Relaxed structures: R3m BaTiO3(11-20) on I-42d CdSnP2(110)

2 cells of BaTiO3(11-20) on 1 of CdSnP2(110), with [0001] along [1-11]; the film is strained by +4.5% and +2.1% in the plane and −1.2% along its normal. The learned potential PET-MAD placed the film on the substrate, for up to three pairs of terminations. DFT then relaxed up to 6 Å on each side of the interface, with the rest of the substrate held and the rest of the film rigid, and the same atoms of each slab alone.

The interface (14 Ba, 11 Cd, 42 O, 22 P, 11 Sn and 14 Ti atoms), relaxed in r2SCAN+rVV10:
114
Lattice="7.1345 0 0 -2.2365 6.7749 0 0 0 56" pbc="T T F"
P 2.388 6.079 6.919
P -0.136 2.598 7.192
Sn 6.722 0.167 7.716
Cd 2.161 3.69 7.693
Cd 1.385 6.757 9.229
Sn 5.981 3.425 9.345
P -1.054 5.945 9.341
P 3.621 2.551 9.427
P 0.04 2.584 11.422
Cd 7.121 0.014 11.489
Sn 2.427 3.386 11.477
P 2.462 5.911 11.455
Sn 3.567 0 13.546
P 3.601 2.514 13.513
Cd -1.118 3.388 13.546
P -1.046 5.955 13.579
Sn 0 0 15.636
Cd 2.449 3.388 15.636
P 2.521 5.955 15.604
P 0.034 2.514 15.669
Cd 3.567 0 17.726
Sn -1.118 3.388 17.726
P -1.084 5.902 17.694
P 3.64 2.567 17.759
Cd 0 0 19.817
P 0.072 2.567 19.784
Sn 2.449 3.388 19.817
P 2.483 5.902 19.849
Sn 3.567 0 21.907
P 3.601 2.514 21.874
Cd -1.118 3.388 21.907
P -1.046 5.955 21.939
P 0.029 2.511 24.026
Cd 2.448 3.377 23.999
P 2.516 5.948 23.97
Sn 4.895 6.769 23.992
P -1.06 5.887 26.034
P 3.642 2.515 26.122
Sn 6.01 3.37 26.094
Cd 1.375 6.718 26.143
Cd 6.955 0.007 27.972
Sn 2.341 3.547 27.989
P 0.007 2.603 28.2
P 2.335 5.967 28.363
O 3.097 2.941 29.864
O -1.406 6.218 30.011
Ba 3.24 0.433 30.942
Ba 5.808 3.724 30.947
Ti -0.025 0.244 31.346
O 0.817 1.863 31.358
Ti 2.441 3.8 31.374
O 3.421 5.304 31.398
O 5.529 1.147 32.442
O 0.916 4.573 32.389
O 3.323 2.835 32.628
O -1.343 6.207 32.716
O 3.282 0.17 33.947
Ti 4.767 2.01 33.909
O 5.743 3.538 33.92
Ti 0.071 5.431 33.924
Ba 1.073 2.006 33.992
Ba 3.543 5.392 34.042
O 5.72 1.097 35.289
O 1.029 4.49 35.276
O 3.362 2.809 35.387
O -1.301 6.18 35.404
Ti -0.013 0.312 36.747
Ba 3.449 0.293 36.747
O 0.937 1.861 36.748
Ti 2.436 3.699 36.747
Ba 5.898 3.68 36.747
O 3.386 5.249 36.748
O 3.354 2.799 38.132
O -1.331 6.186 38.132
O 5.698 1.107 38.157
O 1.012 4.494 38.157
O 3.28 0.167 39.54
Ba 1.106 1.986 39.539
Ti 4.779 2.006 39.539
O 5.729 3.555 39.54
Ti 0.093 5.393 39.539
Ba 3.555 5.374 39.539
O 5.697 1.105 40.924
O 3.355 2.801 40.949
O 1.012 4.493 40.924
O -1.33 6.188 40.949
Ti -0.013 0.312 42.331
Ba 3.449 0.293 42.331
O 0.937 1.861 42.333
Ti 2.436 3.699 42.331
Ba 5.898 3.68 42.331
O 3.386 5.249 42.333
O 5.698 1.107 43.741
O 3.354 2.799 43.716
O 1.012 4.494 43.741
O -1.331 6.186 43.716
Ba 1.083 1.996 45.084
Ba 3.532 5.383 45.084
O 3.303 0.151 45.151
Ti 4.774 2.004 45.153
O 5.752 3.539 45.151
Ti 0.089 5.392 45.153
O 3.349 2.825 46.381
O -1.336 6.213 46.381
O 5.582 1.159 46.632
O 0.897 4.547 46.632
Ti 0.059 0.228 47.785
O 0.873 1.923 47.838
Ti 2.508 3.616 47.785
O 3.322 5.311 47.838
Ba 3.375 0.319 48.041
Ba 5.824 3.707 48.041
O 3.371 2.787 49.046
O -1.315 6.174 49.046

The strained slab of R3m BaTiO3(11-20) alone (14 Ba, 42 O and 14 Ti atoms), relaxed in r2SCAN+rVV10:
70
Lattice="7.1345 0 0 -2.2365 6.7749 0 0 0 33.6" pbc="T T F"
O -1.405 6.25 7.289
O 3.522 2.634 7.366
Ba 3.456 0.183 8.335
Ba 5.762 3.788 8.304
O 0.963 2.013 8.508
Ti 2.513 3.44 8.544
O 3.246 5.149 8.507
Ti 0.11 0.354 8.597
O 5.628 1.143 9.655
O 0.871 4.522 9.763
O 3.347 2.752 10.014
O -1.309 6.255 9.962
O 3.349 0.129 11.203
Ti 4.79 1.972 11.193
O 5.743 3.52 11.194
Ba 3.544 5.332 11.239
Ti 0.115 5.37 11.214
Ba 1.105 1.985 11.307
O 5.751 1.062 12.546
O 1.058 4.45 12.585
O 3.405 2.757 12.685
O -1.295 6.154 12.676
Ti 0.012 0.277 14.027
Ba 3.473 0.258 14.027
O 0.962 1.826 14.028
Ba 5.922 3.645 14.027
Ti 2.461 3.664 14.027
O 3.411 5.213 14.028
O 5.722 1.072 15.437
O 3.379 2.764 15.412
O 1.037 4.459 15.437
O -1.307 6.151 15.412
O 3.304 0.132 16.82
Ba 1.13 1.951 16.819
Ti 4.803 1.971 16.819
O 5.753 3.52 16.82
Ba 3.579 5.339 16.819
Ti 0.118 5.358 16.819
O 5.721 1.07 18.204
O 3.379 2.766 18.229
O 1.036 4.457 18.204
O -1.306 6.153 18.229
Ti 0.012 0.277 19.611
Ba 3.473 0.258 19.611
O 0.962 1.826 19.613
Ba 5.922 3.645 19.611
Ti 2.461 3.664 19.611
O 3.411 5.213 19.613
O 5.722 1.072 21.021
O 3.379 2.764 20.996
O 1.037 4.459 21.021
O -1.307 6.151 20.996
O 3.327 0.116 22.431
Ba 1.108 1.961 22.364
Ti 4.799 1.969 22.433
O 5.776 3.504 22.431
Ba 3.557 5.348 22.364
Ti 0.113 5.356 22.433
O 3.373 2.79 23.661
O -1.312 6.178 23.661
O 5.607 1.124 23.912
O 0.921 4.512 23.912
Ti 0.083 0.193 25.065
O 0.897 1.888 25.118
Ti 2.532 3.581 25.065
O 3.346 5.275 25.118
Ba 3.4 0.284 25.321
Ba 5.849 3.672 25.321
O 3.395 2.752 26.326
O -1.29 6.139 26.326
